Relaxed structures from a DFT study of interstitial H near the interface of amorphous Al2O3 on amorphous InGa3Zn2O8

They can include metastable forms and reference structures, such as a clean host or a free molecule. Learned potentials proposed many of the starting structures, and made any amorphous part.

A periodic cell (Al104Ga60HIn20O316Zn40, charge -1), relaxed in HSE06:
541
Lattice="11 11 0 -11 11 0 0 0 25.3497" pbc="T T T"
Ga -2.623 3.946 0.22
O -3.137 9.365 0.224
O 7.86 9.354 0.216
Ga -2.635 14.936 0.221
O 0.271 9.904 0.276
O 0.277 20.895 0.263
In 2.527 3.892 0.394
In 2.527 14.899 0.403
O -5.384 7.192 0.714
O 5.608 7.185 0.709
Zn -3.476 11.308 0.704
Zn 7.533 11.302 0.685
Zn -7.411 11.682 0.668
Zn 3.584 11.681 0.668
Ga -1.422 9.084 0.929
Ga -5.468 16.234 0.95
Ga -1.422 20.076 0.917
Ga 3.427 7.33 0.985
Ga 5.54 16.239 0.95
Ga 3.436 18.333 0.983
O -2.056 5.498 1.145
O 3.676 5.462 1.113
O -2.062 16.491 1.145
O 3.683 16.467 1.115
In -0.025 6.19 1.236
O 1.504 7.719 1.173
O -5.223 14.18 1.197
O 5.78 14.185 1.195
In -0.032 17.186 1.232
O 1.506 18.71 1.171
O -2.018 2.864 1.593
O -2.021 13.861 1.597
O 0.334 0.991 1.722
Zn -0.068 2.883 1.653
O -7.724 10.122 1.742
O 3.271 10.12 1.737
O 0.329 11.994 1.736
O -8.035 13.304 1.669
O 2.965 13.305 1.669
Zn -0.074 13.881 1.655
Zn -9.567 9.691 1.877
Zn 1.427 9.694 1.89
O -2.029 10.541 2.149
O 8.973 10.536 2.123
O -4.728 11.352 2.199
O 6.277 11.354 2.174
O 0.734 4.487 2.345
O -1.128 7.798 2.326
O 0.738 15.484 2.336
O -1.132 18.794 2.323
Ga -4.966 13.098 2.622
Ga 6.035 13.094 2.61
O -7.076 7.819 2.749
O -5.022 5.514 2.787
Zn -2.698 6.409 2.78
O 3.915 7.813 2.751
O -5.027 16.511 2.785
Zn -2.708 17.401 2.776
O -3.756 8 3.107
O 7.239 7.994 3.095
Ga -0.722 11.39 3.14
Ga 10.277 11.382 3.117
Zn -2.32 3.653 3.288
Ga -5.393 7.293 3.32
Ga 5.6 7.291 3.312
Zn -2.313 14.657 3.29
In 7.278 10.004 3.45
Ga -7.157 9.88 3.455
Ga 3.833 9.878 3.451
In -3.718 10.007 3.483
Ga -8.183 13.026 3.455
Ga 2.822 13.026 3.454
O 0.365 9.844 3.592
O 0.363 20.837 3.578
O 0.95 6.741 3.89
O -3.722 13.44 3.935
O 7.268 13.429 3.938
O -6.358 13.541 3.867
O 4.649 13.539 3.859
Zn -6.233 15.582 3.924
Zn 4.778 15.577 3.924
O 0.944 17.733 3.889
Ga -0.297 8.085 3.964
Ga -0.296 19.079 3.958
Ga 1.263 4.831 4.082
O -8.139 11.361 4.131
O 2.852 11.362 4.125
Ga 1.256 15.82 4.073
O -1.017 1.831 4.259
O -2.323 5.225 4.309
Zn 2.8 7.148 4.331
O -1.013 12.841 4.291
O -2.326 16.229 4.314
Zn 2.802 18.136 4.296
O -5.59 9.743 4.386
O 5.414 9.755 4.36
O 1.751 2.966 4.567
O 1.752 13.961 4.569
O 3.096 5.217 4.688
O 3.094 16.211 4.659
O 8.613 10.662 4.931
O -8.053 8.919 5.014
O 2.962 8.938 5.015
O -2.392 10.673 4.968
O -5.884 7.21 5.144
O 5.123 7.218 5.137
Zn -9.412 10.339 5.101
Zn 1.592 10.348 5.123
Ga -2.722 12.512 5.223
Ga 8.287 12.501 5.215
O -1.003 8.014 5.624
Ga 5.473 13.442 5.569
Ga -5.562 13.45 5.588
O -5.119 15.25 5.626
O 5.9 15.251 5.631
O -0.981 19.009 5.633
Zn -0.298 2.895 5.821
O 0.513 4.698 5.819
O 0.508 15.695 5.811
Zn -0.331 13.915 5.887
Ga -6.397 8.841 5.972
Ga 4.638 8.868 5.956
O -4.391 12.15 6.114
O 6.639 12.155 6.145
In -3.196 4.971 6.223
In -3.223 15.969 6.22
Zn 4.787 5.876 6.425
Zn 4.794 16.862 6.428
O -2.249 2.843 6.486
O -2.273 13.837 6.518
In 2.419 14.866 6.519
In 2.405 3.877 6.56
Zn -0.263 6.341 6.591
Zn -0.274 17.318 6.596
In 9.063 9.541 6.68
In -1.884 9.574 6.728
O 0.54 10.3 6.687
O 4.027 13.458 6.728
O 0.566 21.297 6.678
O -6.984 13.457 6.772
O -6.47 10.43 6.987
O 4.55 10.47 6.962
O 7.045 9.134 7.169
O -3.91 9.18 7.238
O 0.921 2.427 7.382
O 1.362 7.077 7.393
Ga -4.707 10.818 7.396
Ga 6.321 10.806 7.444
O -1.803 5.691 7.483
O 0.93 13.484 7.465
O -1.82 16.677 7.475
O 1.284 18.07 7.496
O -4.696 6.02 7.651
O 4.218 8.064 7.748
Zn -9.478 11.588 7.745
O 3.591 16.106 7.732
O -4.705 16.998 7.652
O 3.623 5.1 7.763
O -6.775 8.038 7.787
Ga 0.857 8.744 7.759
Zn 1.446 11.597 7.793
Ga 0.831 19.77 7.764
O -2.148 11.249 8.135
O 8.716 11.209 8.065
Ga 4.416 12.941 8.44
O -0.876 8.771 8.451
Ga -6.575 12.939 8.487
In -2.973 13.232 8.521
In 7.992 13.215 8.455
O -0.906 19.909 8.492
Ga 3.856 9.802 8.613
Zn 2.864 6.734 8.707
Ga -7.135 9.775 8.67
O -4.89 12.179 8.705
O 6.093 12.201 8.715
Zn 2.85 17.712 8.709
In -4.796 7.823 8.793
In 6.179 7.819 8.769
O -8.962 9.504 8.889
O 2.031 9.563 8.861
O -7.853 11.719 8.885
O 3.133 11.752 8.875
Ga 5.454 15.845 8.955
Ga -5.613 15.851 8.979
Ga 0.289 2.682 9.146
O -3.885 4.001 9.056
O -3.937 14.992 9.092
Ga 0.341 13.762 9.236
Zn -2.181 5.097 9.266
Zn -2.332 16.219 9.269
O -1.415 3.153 9.514
O 5.51 9.743 9.533
O 0.199 0.812 9.604
O -5.506 9.705 9.62
O -1.377 14.246 9.565
O 4.467 14.322 9.642
O 1.531 3.883 9.7
Ga 9.55 10.888 9.741
O 0.244 11.89 9.719
O -6.573 14.304 9.712
Ga -1.425 10.966 9.85
O 4.854 6.392 9.944
Ga -1.442 7.851 9.928
O 1.586 14.959 9.875
O -3.155 18.227 9.869
Ga -1.461 18.913 9.937
O -6.121 6.306 9.977
O -3.183 7.293 9.979
Zn -9.138 10.984 10.339
O -0.9 6.172 10.42
Zn 1.927 11.052 10.359
O -0.923 17.25 10.418
O 1.977 7.001 10.52
Zn 6.273 11.242 10.578
Zn -4.715 11.252 10.578
O -2.801 12.043 10.598
O 8.195 11.95 10.569
O 2.105 17.905 10.647
Ga 2.924 3.244 10.791
Ga 3.077 14.358 10.836
O -1.19 9.461 10.979
O -1.203 20.469 11.012
In 0.874 5.338 11.204
In 0.732 16.407 11.231
O -8.018 9.775 11.321
O 2.986 9.798 11.319
O -8.665 12.622 11.465
O 2.437 12.758 11.515
In -1.886 2.515 11.68
In -1.873 13.667 11.693
Zn -3.079 6.274 11.76
Ga 4.83 6.598 11.801
Ga 4.493 17.345 11.784
Zn -3.073 17.46 11.831
Ga 2.232 8.245 11.852
Ga 2.236 19.258 11.919
O -0.04 3.436 11.981
O 2.847 4.478 12.089
O 6.297 7.628 12.117
O -5.701 12.024 12.067
O 5.313 11.997 12.097
O -0.04 14.579 12.094
O 3.589 15.658 12.056
O -2.791 4.397 12.174
O -2.864 15.541 12.165
H -5.671 16.194 12.279
O -4.864 6.868 12.426
Zn -7.358 11.159 12.501
Zn 3.653 11.151 12.527
Ga 1.048 1.538 12.83
Ga -1.101 9.08 12.832
O -0.718 12.098 12.806
Ga 1.06 12.561 12.792
O -0.719 0.999 12.854
O 3.577 7.467 12.915
Ga -1.047 20.183 12.89
O -7.447 7.459 12.983
O -2.456 7.823 12.977
O 0.675 8.313 12.992
O 0.691 19.355 13.038
O -2.349 18.88 13.115
O 0.451 5.636 13.278
O 0.654 16.674 13.332
Ga -4.84 12.854 13.422
Zn 4.161 4.396 13.462
Ga -4.218 8.218 13.543
O -9.02 11.071 13.539
O 1.951 11.073 13.507
Ga 6.213 12.772 13.467
Ga 6.899 8.46 13.619
O -2.987 13.133 13.59
Al 0.021 4.012 13.676
O 8.047 13.071 13.662
O 6.01 14.603 13.717
O -4.4 10.01 13.779
O -5.048 14.633 13.798
Al -3.203 15.096 13.843
Zn 4.157 15.117 13.786
Al -3.173 4.042 13.863
O 6.7 10.235 13.887
Al 0.143 15.085 13.864
O 1.373 13.815 14.04
O 1.218 2.81 14.11
Al 0.693 7.026 14.251
Al 0.727 18.088 14.321
O -1.255 10.026 14.408
O 9.762 10.039 14.514
O -1.46 3.981 14.63
Ga -1.544 11.95 14.555
O -1.479 15.034 14.6
Ga 9.476 11.941 14.65
O -3.474 5.583 14.816
Al -7.212 7.503 14.825
Al 3.768 7.502 14.762
O -3.499 16.632 14.776
O 4.251 5.719 14.981
O 5.82 7.655 15.036
O 4.241 16.704 15.024
O -5.188 7.609 15.103
O -7.573 9.305 15.098
O 3.383 9.299 15.065
Al 2.023 10.483 15.137
O -5.477 12.327 15.118
O 2.124 6.755 15.178
Al -8.939 10.48 15.164
O 5.545 12.389 15.207
O -0.634 7.289 15.345
Al -4.499 10.831 15.305
O 2.14 17.819 15.278
O -0.617 18.289 15.409
O 3.279 3.443 15.508
Al 6.537 10.922 15.463
O 3.326 14.442 15.529
Al -5.09 5.797 15.642
Al -5.101 16.808 15.622
Al -2.194 6.494 15.745
Al -2.206 17.514 15.713
Al 1.51 13.525 15.815
Al 1.528 2.537 15.857
Al 2.603 5.114 15.851
Al -1.006 9.002 15.906
O -2.904 11.384 15.884
O -0.436 12.921 15.863
O 0.853 15.309 15.881
Al 2.568 16.141 15.858
O -0.431 1.89 15.969
O 0.705 9.673 16.044
O 8.139 11.39 16.018
O 2.328 11.963 16.044
Al -0.997 20.004 16.009
O -2.681 8.229 16.09
O -8.654 11.965 16.056
Al -6.189 13.739 16.099
O -2.706 19.231 16.088
O 0.753 20.646 16.058
O 0.875 4.286 16.155
Al 4.831 13.734 16.208
Al -1.086 3.577 16.416
Al -1.151 14.574 16.377
O -5.202 9.799 16.523
O 5.764 9.806 16.542
O -5.143 15.153 16.489
O 5.864 15.154 16.523
Al -4.345 8.22 16.746
Al 6.622 8.221 16.737
Al -6.868 9.36 16.738
Al 4.097 9.358 16.702
O -1.926 5.197 16.95
O -1.968 16.196 16.922
O -2.826 2.901 16.995
O -6.879 7.648 17.02
O 4.121 7.651 16.98
O -2.839 13.88 16.958
O -4.224 6.39 17.183
O -4.267 17.398 17.17
Al -3.596 4.447 17.375
Al -3.626 15.428 17.359
Al -2.936 12.213 17.456
Al 8.087 12.259 17.55
O 2.721 5.336 17.597
O -8.012 10.212 17.649
O 2.962 10.204 17.628
O -6.566 12.97 17.625
O 2.656 16.312 17.605
O 4.383 12.973 17.693
O 1.658 2.537 17.82
Al 1.208 9.632 17.773
O 1.63 13.582 17.763
Al 1.245 20.64 17.779
Al 2.769 12.032 17.912
Al -8.188 12.052 17.901
Al 2.971 6.992 18.14
O -0.696 9.131 18.137
Al 2.947 17.982 18.145
O -0.733 20.129 18.088
O -0.584 3.479 18.243
Al 1.268 4.365 18.201
O 1.509 7.97 18.226
O -0.589 14.488 18.187
O 1.493 18.973 18.245
O -4.35 11.617 18.325
O 6.627 11.64 18.339
Al 1.274 15.351 18.326
O -4.051 8.547 18.473
O 6.934 8.55 18.465
O -1.533 11.825 18.465
Al 0.023 12.822 18.523
Al 0.049 1.817 18.55
O 0.225 5.759 18.588
O -10.014 11.197 18.608
O 1.004 11.233 18.576
O 9.471 11.849 18.553
O 0.21 16.746 18.581
Al -3.642 6.846 18.945
Al -1.448 16.08 18.94
Al -3.658 17.85 18.923
Al -0.155 18.451 18.945
Al -1.417 5.076 18.96
Al -0.142 7.455 18.956
O -3.394 4.808 19.099
O -1.9 6.882 19.097
O -3.4 15.804 19.075
O -1.911 17.884 19.074
Al -5.744 12.576 19.177
Al 5.224 12.566 19.227
Al -1.438 10.265 19.344
Al 9.567 10.26 19.349
Al -4.515 10.076 19.386
Al 6.475 10.077 19.385
O -7.466 11.955 19.641
O -6.17 9.368 19.653
O 4.823 9.371 19.656
O 3.488 11.934 19.676
O 3.573 6.824 19.773
O 3.557 17.806 19.771
O 1.968 4.273 20.024
O -4.942 6.459 20.098
O 6.066 6.458 20.096
O -4.928 13.928 20.118
O 6.055 13.929 20.137
O 1.971 15.26 20.06
O -2.931 10.09 20.225
O 8.064 10.084 20.221
O 0.572 12.916 20.237
O 0.581 1.89 20.273
Al -9.923 11.148 20.487
Al 1.089 11.171 20.468
Al -4.761 15.715 20.518
Al 6.244 15.718 20.524
Al -5.995 7.848 20.636
Al 5.006 7.846 20.637
O -8.781 9.759 20.599
O 2.189 9.75 20.587
O -5.172 11.482 20.613
O 5.821 11.482 20.631
O -1.121 4.719 20.687
O 0.285 7.514 20.679
Al -7.108 10.503 20.658
Al 3.864 10.468 20.679
O -1.129 15.718 20.666
O 0.283 18.509 20.665
Al 3.03 5.499 20.78
O -0.461 10.355 20.773
Al 3.032 16.505 20.812
O -0.459 21.305 20.782
Al 1.413 3.068 21.206
Al 1.396 14.049 21.238
O 4.457 4.605 21.372
O 4.457 15.614 21.39
Al 0.149 5.837 21.525
Al 1.823 8.157 21.527
Al -4.333 12.839 21.468
Al 6.665 12.838 21.482
Al 0.13 16.843 21.517
Al 1.827 19.157 21.525
O -4.655 8.605 21.612
O 6.343 8.605 21.613
O 1.908 6.263 21.906
O -7.315 8.188 21.884
O 3.686 8.228 21.881
Al -3.292 9.582 21.886
Al 7.704 9.583 21.885
O 1.885 17.252 21.916
O -3.724 4.891 22.036
O -2.657 13.355 21.976
O 8.34 13.358 21.978
O -3.726 15.883 22.029
Al -2.038 4.231 22.145
Al -2.034 15.229 22.142
O -8.226 13.449 22.23
O -9.902 11.382 22.287
O 1.106 11.421 22.264
O 2.772 13.466 22.251
O 0.53 4.002 22.385
O 0.488 14.984 22.387
O -6.986 10.945 22.47
O 4.005 10.946 22.478
Al -0.275 10.191 22.583
Al -6.782 14.39 22.641
Al -0.281 21.169 22.595
O -1.804 9.067 22.71
Al 4.223 14.4 22.656
O -1.815 20.06 22.72
O -1.11 6.048 22.77
O -5.289 13.46 22.834
O 5.711 13.466 22.845
O -1.131 17.045 22.754
O -3.798 11.1 22.852
O 7.2 11.103 22.851
O 0.91 8.842 23.034
Al -8.429 11.829 23.03
Al 2.573 11.838 23.037
O 0.903 19.814 23.032
Al -4.341 5.778 23.447
O -5.91 6.403 23.442
O 5.085 6.407 23.42
Al -4.351 16.769 23.438
Al -1.663 7.486 23.54
Al -6.703 7.92 23.483
Al 4.29 7.923 23.478
Al -5.53 10.813 23.511
Al 5.467 10.812 23.512
Al -2.478 12.359 23.458
Al 8.526 12.363 23.459
Al -1.676 18.477 23.542
O -1.669 3.786 23.937
O -0.968 11.485 23.863
O 10.026 11.479 23.871
O -1.68 14.792 23.942
O -3.335 7.122 24.029
O -3.344 18.109 24.031
Al 0.098 3.98 24.052
O -5.538 9.155 24.142
O 5.458 9.154 24.142
Al 0.086 14.972 24.062
O -6.895 14.481 24.402
O 4.109 14.488 24.415
O 2.96 8.026 24.634
O 2.965 19.03 24.636
O -8.842 11.566 24.687
O 2.148 11.563 24.688
O -4.298 4.594 24.833
Al 1.126 8.4 24.776
Al -5.236 13.595 24.76
Al 5.766 13.594 24.765
O -4.312 15.586 24.827
Al 1.129 19.387 24.774
O -5.824 11.865 24.895
O 5.169 11.866 24.893
O -3.416 12.91 24.863
O 7.583 12.911 24.861
O 0.971 5.155 25.012
O -0.658 7.715 24.985
O 0.969 16.153 25.006
O -0.662 18.703 24.983
O 0.564 2.602 25.058
Al -4.347 8.196 25.054
Al 6.646 8.188 25.05
O 0.557 13.599 25.065
Al 0.443 0.757 25.207
Al 0.438 11.757 25.218
